Relaxed point defects in C36GeSi35 (P3m1)

Each is one defect in a periodic cell, named by the atoms that it adds and removes. Nearby atoms may have rearranged, and its site needn't be the most stable one. Unless it was free, the lattice is the bulk crystal's, which may come from another functional.

One Si vacancy (C324Ge9Si314, net moment 0.5 μB), relaxed in r2SCAN:
647
Lattice="-9.2439 0 0 4.6219 -8.0054 0 0 0 91.1005" pbc="T T T"
C -3.074 -5.333 0.011
C 0 -5.339 0.011
C 3.074 -5.333 0.011
C -7.701 -2.667 0.011
C -4.622 -2.669 0.007
C -1.542 -2.667 0.011
C -6.163 0 0.007
C -3.081 0 0.007
C 0 -0.008 0.011
Ge -4.622 -6.226 0.699
Ge -1.54 -6.23 0.748
Ge 1.54 -6.23 0.748
Ge -6.16 -3.556 0.748
Ge -3.084 -3.556 0.748
Ge 0 -3.558 0.74
Ge -7.7 -0.888 0.748
Ge -4.622 -0.889 0.742
Ge -1.544 -0.888 0.748
Si -1.565 -6.217 3.158
Si 1.565 -6.217 3.158
Si -6.158 -3.584 3.158
Si -3.086 -3.584 3.158
Si 0 -3.558 3.154
Si -7.724 -0.873 3.158
Si -4.622 -0.889 3.158
Si -1.52 -0.873 3.158
C 0 -7.114 3.819
C -1.536 -4.445 3.815
C 1.536 -4.445 3.815
C -6.164 -1.78 3.819
C -3.08 -1.78 3.819
C 0 -1.785 3.815
C -2.912 -7.214 3.911
C 2.912 -7.214 3.911
C -4.622 -4.252 3.911
C -3.09 -7.111 5.404
C 0 -7.11 5.42
C 3.09 -7.111 5.404
C -4.622 -4.458 5.404
C -1.537 -4.446 5.435
C 1.537 -4.446 5.435
C -6.168 -1.782 5.42
C -3.076 -1.782 5.42
C 0 -1.783 5.435
Si -3.078 -5.335 6.067
Si 0 -5.333 6.084
Si 3.078 -5.335 6.067
Si -4.622 -2.657 6.089
Si -1.538 -2.67 6.084
Si 1.538 -2.67 6.084
Si -6.153 -0.006 6.089
Si -3.091 -0.006 6.089
Si 0 -0.004 6.067
C -3.082 -5.337 7.964
C 0 -5.338 7.974
C 3.082 -5.337 7.964
C -7.702 -2.668 7.974
C -4.622 -2.663 7.976
C -1.542 -2.668 7.974
C -6.158 -0.003 7.976
C -3.086 -0.003 7.976
C 0 0 7.964
Si -3.083 -7.115 8.597
Si 0 -7.116 8.608
Si 3.083 -7.115 8.597
Si -4.622 -4.449 8.597
Si -1.542 -4.448 8.601
Si 1.542 -4.448 8.601
Si -6.162 -1.779 8.608
Si -3.082 -1.779 8.608
Si 0 -1.778 8.601
C -3.081 -7.116 10.492
C 0 -7.115 10.499
C 3.081 -7.116 10.492
C -4.622 -4.448 10.492
C -1.541 -4.448 10.495
C 1.541 -4.448 10.495
C -6.163 -1.78 10.499
C -3.08 -1.78 10.499
C 0 -1.779 10.495
Si -3.082 -5.337 11.124
Si 0 -5.336 11.127
Si 3.082 -5.337 11.124
Si -4.622 -2.669 11.127
Si -1.54 -2.669 11.127
Si 1.54 -2.669 11.127
Si -6.163 0 11.127
Si -3.081 0 11.127
Si 0 0 11.124
C -3.081 -5.337 13.019
C 0 -5.336 13.021
C 3.081 -5.337 13.019
C -4.622 -2.669 13.021
C -1.54 -2.669 13.021
C 1.54 -2.669 13.021
C -6.163 0 13.021
C -3.081 0 13.021
C 0 0 13.019
Si -3.082 -7.116 13.645
Si 0 -7.116 13.645
Si 3.082 -7.116 13.645
Si -4.622 -4.448 13.645
Si -1.541 -4.447 13.645
Si 1.541 -4.447 13.645
Si -6.163 -1.779 13.645
Si -3.081 -1.779 13.645
Si 0 -1.779 13.645
C -3.081 -7.116 15.533
C 0 -7.116 15.533
C 3.081 -7.116 15.533
C -4.622 -4.448 15.533
C -1.541 -4.448 15.533
C 1.541 -4.448 15.533
C -6.163 -1.779 15.533
C -3.081 -1.779 15.533
C 0 -1.779 15.533
Si -4.622 -6.226 16.165
Si -1.541 -6.226 16.164
Si 1.541 -6.226 16.164
Si -6.163 -3.558 16.164
Si -3.081 -3.558 16.164
Si 0 -3.558 16.164
Si -7.703 -0.889 16.164
Si -4.622 -0.889 16.164
Si -1.541 -0.889 16.164
C -4.622 -6.226 18.059
C -1.541 -6.226 18.059
C 1.541 -6.226 18.059
C -6.163 -3.558 18.059
C -3.081 -3.558 18.059
C 0 -3.558 18.058
C -7.703 -0.889 18.059
C -4.622 -0.889 18.059
C -1.541 -0.889 18.059
Si -3.081 -7.116 18.688
Si 0 -7.116 18.688
Si 3.081 -7.116 18.688
Si -4.622 -4.447 18.688
Si -1.541 -4.447 18.688
Si 1.541 -4.447 18.688
Si -6.163 -1.779 18.688
Si -3.081 -1.779 18.688
Si 0 -1.779 18.688
C -3.081 -7.116 20.583
C 0 -7.116 20.582
C 3.081 -7.116 20.583
C -4.622 -4.447 20.583
C -1.541 -4.447 20.582
C 1.541 -4.447 20.582
C -6.163 -1.779 20.582
C -3.081 -1.779 20.582
C 0 -1.779 20.582
Si -4.622 -6.226 21.207
Si -1.541 -6.226 21.207
Si 1.541 -6.226 21.207
Si -6.163 -3.558 21.207
Si -3.081 -3.558 21.207
Si 0 -3.558 21.207
Si -7.703 -0.889 21.207
Si -4.622 -0.889 21.207
Si -1.541 -0.889 21.207
C -4.622 -6.226 23.095
C -1.541 -6.226 23.095
C 1.541 -6.226 23.095
C -6.163 -3.558 23.095
C -3.081 -3.558 23.095
C 0 -3.558 23.095
C -7.703 -0.889 23.095
C -4.622 -0.889 23.095
C -1.541 -0.889 23.095
Si -3.081 -5.337 23.726
Si 0 -5.337 23.726
Si 3.081 -5.337 23.726
Si -4.622 -2.668 23.726
Si -1.541 -2.668 23.726
Si 1.541 -2.668 23.726
Si -6.163 0 23.726
Si -3.081 0 23.726
Si 0 0 23.726
C -3.081 -5.337 25.621
C 0 -5.337 25.621
C 3.081 -5.337 25.621
C -4.622 -2.668 25.621
C -1.541 -2.668 25.621
C 1.541 -2.668 25.621
C -6.163 0 25.621
C -3.081 0 25.621
C 0 0 25.621
Si -4.622 -6.226 26.245
Si -1.541 -6.226 26.245
Si 1.541 -6.226 26.245
Si -6.163 -3.558 26.245
Si -3.081 -3.558 26.245
Si 0 -3.558 26.245
Si -7.703 -0.889 26.245
Si -4.622 -0.889 26.245
Si -1.541 -0.889 26.245
C -4.622 -6.226 28.133
C -1.541 -6.226 28.133
C 1.541 -6.226 28.133
C -6.163 -3.558 28.133
C -3.081 -3.558 28.133
C 0 -3.558 28.133
C -7.703 -0.889 28.133
C -4.622 -0.889 28.133
C -1.541 -0.889 28.133
Si -3.081 -7.116 28.764
Si 0 -7.116 28.764
Si 3.081 -7.116 28.764
Si -4.622 -4.447 28.764
Si -1.541 -4.447 28.764
Si 1.541 -4.447 28.764
Si -6.163 -1.779 28.764
Si -3.081 -1.779 28.764
Si 0 -1.779 28.764
C -3.081 -7.116 30.659
C 0 -7.116 30.659
C 3.081 -7.116 30.659
C -4.622 -4.447 30.659
C -1.541 -4.447 30.659
C 1.541 -4.447 30.659
C -6.163 -1.779 30.659
C -3.081 -1.779 30.659
C 0 -1.779 30.659
Si -4.622 -6.226 31.283
Si -1.541 -6.226 31.283
Si 1.541 -6.226 31.283
Si -6.163 -3.558 31.283
Si -3.081 -3.558 31.283
Si 0 -3.558 31.283
Si -7.703 -0.889 31.283
Si -4.622 -0.889 31.283
Si -1.541 -0.889 31.283
C -4.622 -6.226 33.171
C -1.541 -6.226 33.171
C 1.541 -6.226 33.171
C -6.163 -3.558 33.171
C -3.081 -3.558 33.171
C 0 -3.558 33.171
C -7.703 -0.889 33.171
C -4.622 -0.889 33.171
C -1.541 -0.889 33.171
Si -3.081 -5.337 33.802
Si 0 -5.337 33.802
Si 3.081 -5.337 33.802
Si -4.622 -2.668 33.802
Si -1.541 -2.668 33.802
Si 1.541 -2.668 33.802
Si -6.163 0 33.802
Si -3.081 0 33.802
Si 0 0 33.802
C -3.081 -5.337 35.697
C 0 -5.337 35.697
C 3.081 -5.337 35.697
C -4.622 -2.668 35.697
C -1.541 -2.668 35.697
C 1.541 -2.668 35.697
C -6.163 0 35.697
C -3.081 0 35.697
C 0 0 35.697
Si -4.622 -6.226 36.321
Si -1.541 -6.226 36.321
Si 1.541 -6.226 36.321
Si -6.163 -3.558 36.321
Si -3.081 -3.558 36.321
Si 0 -3.558 36.321
Si -7.703 -0.889 36.321
Si -4.622 -0.889 36.321
Si -1.541 -0.889 36.321
C -4.622 -6.226 38.209
C -1.541 -6.226 38.209
C 1.541 -6.226 38.209
C -6.163 -3.558 38.209
C -3.081 -3.558 38.209
C 0 -3.558 38.209
C -7.703 -0.889 38.209
C -4.622 -0.889 38.209
C -1.541 -0.889 38.209
Si -3.081 -7.116 38.84
Si 0 -7.116 38.84
Si 3.081 -7.116 38.84
Si -4.622 -4.447 38.84
Si -1.541 -4.447 38.84
Si 1.541 -4.447 38.84
Si -6.163 -1.779 38.84
Si -3.081 -1.779 38.84
Si 0 -1.779 38.84
C -3.081 -7.116 40.735
C 0 -7.116 40.735
C 3.081 -7.116 40.735
C -4.622 -4.447 40.735
C -1.541 -4.447 40.735
C 1.541 -4.447 40.735
C -6.163 -1.779 40.735
C -3.081 -1.779 40.735
C 0 -1.779 40.735
Si -4.622 -6.226 41.359
Si -1.541 -6.226 41.359
Si 1.541 -6.226 41.359
Si -6.163 -3.558 41.359
Si -3.081 -3.558 41.359
Si 0 -3.558 41.359
Si -7.703 -0.889 41.359
Si -4.622 -0.889 41.359
Si -1.541 -0.889 41.359
C -4.622 -6.226 43.247
C -1.541 -6.226 43.247
C 1.541 -6.226 43.247
C -6.163 -3.558 43.247
C -3.081 -3.558 43.247
C 0 -3.558 43.247
C -7.703 -0.889 43.247
C -4.622 -0.889 43.247
C -1.541 -0.889 43.247
Si -3.081 -5.337 43.878
Si 0 -5.337 43.878
Si 3.081 -5.337 43.878
Si -4.622 -2.668 43.878
Si -1.541 -2.668 43.878
Si 1.541 -2.668 43.878
Si -6.163 0 43.878
Si -3.081 0 43.878
Si 0 0 43.878
C -3.081 -5.337 45.773
C 0 -5.337 45.773
C 3.081 -5.337 45.773
C -4.622 -2.668 45.773
C -1.541 -2.668 45.773
C 1.541 -2.668 45.773
C -6.163 0 45.773
C -3.081 0 45.773
C 0 0 45.773
Si -4.622 -6.226 46.397
Si -1.541 -6.226 46.397
Si 1.541 -6.226 46.397
Si -6.163 -3.558 46.397
Si -3.081 -3.558 46.397
Si 0 -3.558 46.397
Si -7.703 -0.889 46.397
Si -4.622 -0.889 46.397
Si -1.541 -0.889 46.397
C -4.622 -6.226 48.285
C -1.541 -6.226 48.285
C 1.541 -6.226 48.285
C -6.163 -3.558 48.285
C -3.081 -3.558 48.285
C 0 -3.558 48.285
C -7.703 -0.889 48.285
C -4.622 -0.889 48.285
C -1.541 -0.889 48.285
Si -3.081 -7.116 48.916
Si 0 -7.116 48.916
Si 3.081 -7.116 48.916
Si -4.622 -4.447 48.916
Si -1.541 -4.447 48.916
Si 1.541 -4.447 48.916
Si -6.163 -1.779 48.916
Si -3.081 -1.779 48.916
Si 0 -1.779 48.916
C -3.081 -7.116 50.811
C 0 -7.116 50.811
C 3.081 -7.116 50.811
C -4.622 -4.447 50.811
C -1.541 -4.447 50.811
C 1.541 -4.447 50.811
C -6.163 -1.779 50.811
C -3.081 -1.779 50.811
C 0 -1.779 50.811
Si -4.622 -6.226 51.435
Si -1.541 -6.226 51.435
Si 1.541 -6.226 51.435
Si -6.163 -3.558 51.435
Si -3.081 -3.558 51.435
Si 0 -3.558 51.435
Si -7.703 -0.889 51.435
Si -4.622 -0.889 51.435
Si -1.541 -0.889 51.435
C -4.622 -6.226 53.323
C -1.541 -6.226 53.323
C 1.541 -6.226 53.323
C -6.163 -3.558 53.323
C -3.081 -3.558 53.323
C 0 -3.558 53.323
C -7.703 -0.889 53.323
C -4.622 -0.889 53.323
C -1.541 -0.889 53.323
Si -3.081 -5.337 53.954
Si 0 -5.337 53.954
Si 3.081 -5.337 53.954
Si -4.622 -2.668 53.954
Si -1.541 -2.668 53.954
Si 1.541 -2.668 53.954
Si -6.163 0 53.954
Si -3.081 0 53.954
Si 0 0 53.954
C -3.081 -5.337 55.849
C 0 -5.337 55.849
C 3.081 -5.337 55.849
C -4.622 -2.668 55.849
C -1.541 -2.668 55.849
C 1.541 -2.668 55.849
C -6.163 0 55.849
C -3.081 0 55.849
C 0 0 55.849
Si -4.622 -6.226 56.473
Si -1.541 -6.226 56.473
Si 1.541 -6.226 56.473
Si -6.163 -3.558 56.473
Si -3.081 -3.558 56.473
Si 0 -3.558 56.473
Si -7.703 -0.889 56.473
Si -4.622 -0.889 56.473
Si -1.541 -0.889 56.473
C -4.622 -6.226 58.361
C -1.541 -6.226 58.361
C 1.541 -6.226 58.361
C -6.163 -3.558 58.361
C -3.081 -3.558 58.361
C 0 -3.558 58.361
C -7.703 -0.889 58.361
C -4.622 -0.889 58.361
C -1.541 -0.889 58.361
Si -3.081 -7.116 58.992
Si 0 -7.116 58.992
Si 3.081 -7.116 58.992
Si -4.622 -4.447 58.992
Si -1.541 -4.447 58.992
Si 1.541 -4.447 58.992
Si -6.163 -1.779 58.992
Si -3.081 -1.779 58.992
Si 0 -1.779 58.992
C -3.081 -7.116 60.887
C 0 -7.116 60.887
C 3.081 -7.116 60.887
C -4.622 -4.447 60.887
C -1.541 -4.447 60.887
C 1.541 -4.447 60.887
C -6.163 -1.779 60.887
C -3.081 -1.779 60.887
C 0 -1.779 60.887
Si -4.622 -6.226 61.511
Si -1.541 -6.226 61.511
Si 1.541 -6.226 61.511
Si -6.163 -3.558 61.511
Si -3.081 -3.558 61.511
Si 0 -3.558 61.511
Si -7.703 -0.889 61.511
Si -4.622 -0.889 61.511
Si -1.541 -0.889 61.511
C -4.622 -6.226 63.399
C -1.541 -6.226 63.399
C 1.541 -6.226 63.399
C -6.163 -3.558 63.399
C -3.081 -3.558 63.399
C 0 -3.558 63.399
C -7.703 -0.889 63.399
C -4.622 -0.889 63.399
C -1.541 -0.889 63.399
Si -3.081 -5.337 64.03
Si 0 -5.337 64.03
Si 3.081 -5.337 64.03
Si -4.622 -2.668 64.03
Si -1.541 -2.668 64.03
Si 1.541 -2.668 64.03
Si -6.163 0 64.03
Si -3.081 0 64.03
Si 0 0 64.03
C -3.081 -5.337 65.925
C 0 -5.337 65.925
C 3.081 -5.337 65.925
C -4.622 -2.668 65.925
C -1.541 -2.668 65.925
C 1.541 -2.668 65.925
C -6.163 0 65.925
C -3.081 0 65.925
C 0 0 65.925
Si -4.622 -6.226 66.549
Si -1.541 -6.226 66.549
Si 1.541 -6.226 66.549
Si -6.163 -3.558 66.549
Si -3.081 -3.558 66.549
Si 0 -3.558 66.549
Si -7.703 -0.889 66.549
Si -4.622 -0.889 66.549
Si -1.541 -0.889 66.549
C -4.622 -6.226 68.437
C -1.541 -6.226 68.437
C 1.541 -6.226 68.437
C -6.163 -3.558 68.437
C -3.081 -3.558 68.437
C 0 -3.558 68.437
C -7.703 -0.889 68.437
C -4.622 -0.889 68.437
C -1.541 -0.889 68.437
Si -3.081 -7.116 69.068
Si 0 -7.116 69.068
Si 3.081 -7.116 69.068
Si -4.622 -4.447 69.068
Si -1.541 -4.447 69.068
Si 1.541 -4.447 69.068
Si -6.163 -1.779 69.068
Si -3.081 -1.779 69.068
Si 0 -1.779 69.068
C -3.081 -7.116 70.963
C 0 -7.116 70.963
C 3.081 -7.116 70.963
C -4.622 -4.447 70.963
C -1.541 -4.447 70.963
C 1.541 -4.447 70.963
C -6.163 -1.779 70.963
C -3.081 -1.779 70.963
C 0 -1.779 70.963
Si -4.622 -6.226 71.587
Si -1.541 -6.226 71.587
Si 1.541 -6.226 71.587
Si -6.163 -3.558 71.587
Si -3.081 -3.558 71.587
Si 0 -3.558 71.587
Si -7.703 -0.889 71.587
Si -4.622 -0.889 71.587
Si -1.541 -0.889 71.587
C -4.622 -6.226 73.475
C -1.541 -6.226 73.475
C 1.541 -6.226 73.475
C -6.163 -3.558 73.475
C -3.081 -3.558 73.475
C 0 -3.558 73.475
C -7.703 -0.889 73.475
C -4.622 -0.889 73.475
C -1.541 -0.889 73.475
Si -3.081 -5.337 74.106
Si 0 -5.337 74.106
Si 3.081 -5.337 74.106
Si -4.622 -2.668 74.106
Si -1.541 -2.668 74.106
Si 1.541 -2.668 74.106
Si -6.163 0 74.106
Si -3.081 0 74.106
Si 0 0 74.106
C -3.081 -5.337 76.001
C 0 -5.337 76.001
C 3.081 -5.337 76.001
C -4.622 -2.668 76.001
C -1.541 -2.668 76.001
C 1.541 -2.668 76.001
C -6.163 0 76.001
C -3.081 0 76.001
C 0 0 76.001
Si -4.622 -6.226 76.625
Si -1.541 -6.226 76.625
Si 1.541 -6.226 76.625
Si -6.163 -3.558 76.625
Si -3.081 -3.558 76.625
Si 0 -3.558 76.625
Si -7.703 -0.889 76.625
Si -4.622 -0.889 76.625
Si -1.541 -0.889 76.625
C -4.622 -6.226 78.513
C -1.541 -6.226 78.513
C 1.541 -6.226 78.513
C -6.163 -3.558 78.513
C -3.081 -3.558 78.513
C 0 -3.558 78.513
C -7.703 -0.889 78.513
C -4.622 -0.889 78.513
C -1.541 -0.889 78.513
Si -3.081 -7.116 79.144
Si 0 -7.116 79.144
Si 3.081 -7.116 79.144
Si -4.622 -4.447 79.144
Si -1.541 -4.447 79.144
Si 1.541 -4.447 79.144
Si -6.163 -1.779 79.144
Si -3.081 -1.779 79.144
Si 0 -1.779 79.144
C -3.081 -7.116 81.039
C 0 -7.116 81.039
C 3.081 -7.116 81.039
C -4.622 -4.447 81.039
C -1.541 -4.447 81.039
C 1.541 -4.447 81.039
C -6.163 -1.779 81.039
C -3.081 -1.779 81.039
C 0 -1.779 81.039
Si -4.622 -6.226 81.663
Si -1.541 -6.226 81.663
Si 1.541 -6.226 81.663
Si -6.163 -3.558 81.663
Si -3.081 -3.558 81.663
Si 0 -3.558 81.663
Si -7.703 -0.89 81.663
Si -4.622 -0.889 81.663
Si -1.541 -0.89 81.663
C -4.622 -6.226 83.551
C -1.541 -6.226 83.551
C 1.541 -6.226 83.551
C -6.163 -3.558 83.551
C -3.081 -3.558 83.551
C 0 -3.558 83.552
C -7.703 -0.89 83.551
C -4.622 -0.889 83.552
C -1.541 -0.89 83.551
Si -3.081 -5.337 84.182
Si 0 -5.337 84.183
Si 3.081 -5.337 84.182
Si -4.622 -2.669 84.183
Si -1.541 -2.669 84.183
Si 1.541 -2.669 84.183
Si -6.163 0 84.183
Si -3.081 0 84.183
Si 0 0 84.182
C -3.081 -5.337 86.076
C 0 -5.337 86.078
C 3.081 -5.337 86.076
C -4.622 -2.669 86.077
C -1.54 -2.669 86.078
C 1.54 -2.669 86.078
C -6.163 0 86.077
C -3.081 0 86.077
C 0 0 86.076
Si -4.622 -6.226 86.705
Si -1.541 -6.226 86.707
Si 1.541 -6.226 86.707
Si -6.163 -3.558 86.707
Si -3.081 -3.558 86.707
Si 0 -3.558 86.709
Si -7.703 -0.89 86.707
Si -4.622 -0.889 86.707
Si -1.541 -0.89 86.707
C -4.622 -6.226 88.599
C -1.54 -6.227 88.601
C 1.54 -6.227 88.601
C -6.162 -3.557 88.601
C -3.082 -3.557 88.601
C 0 -3.558 88.603
C -7.703 -0.889 88.601
C -4.622 -0.889 88.6
C -1.541 -0.889 88.601
Si -3.081 -5.337 89.223
Si 0 -5.337 89.232
Si 3.081 -5.337 89.223
Si -4.622 -2.668 89.229
Si -1.541 -2.668 89.232
Si 1.541 -2.668 89.232
Si -6.162 0 89.229
Si -3.082 0 89.229
Si 0 -0.001 89.223
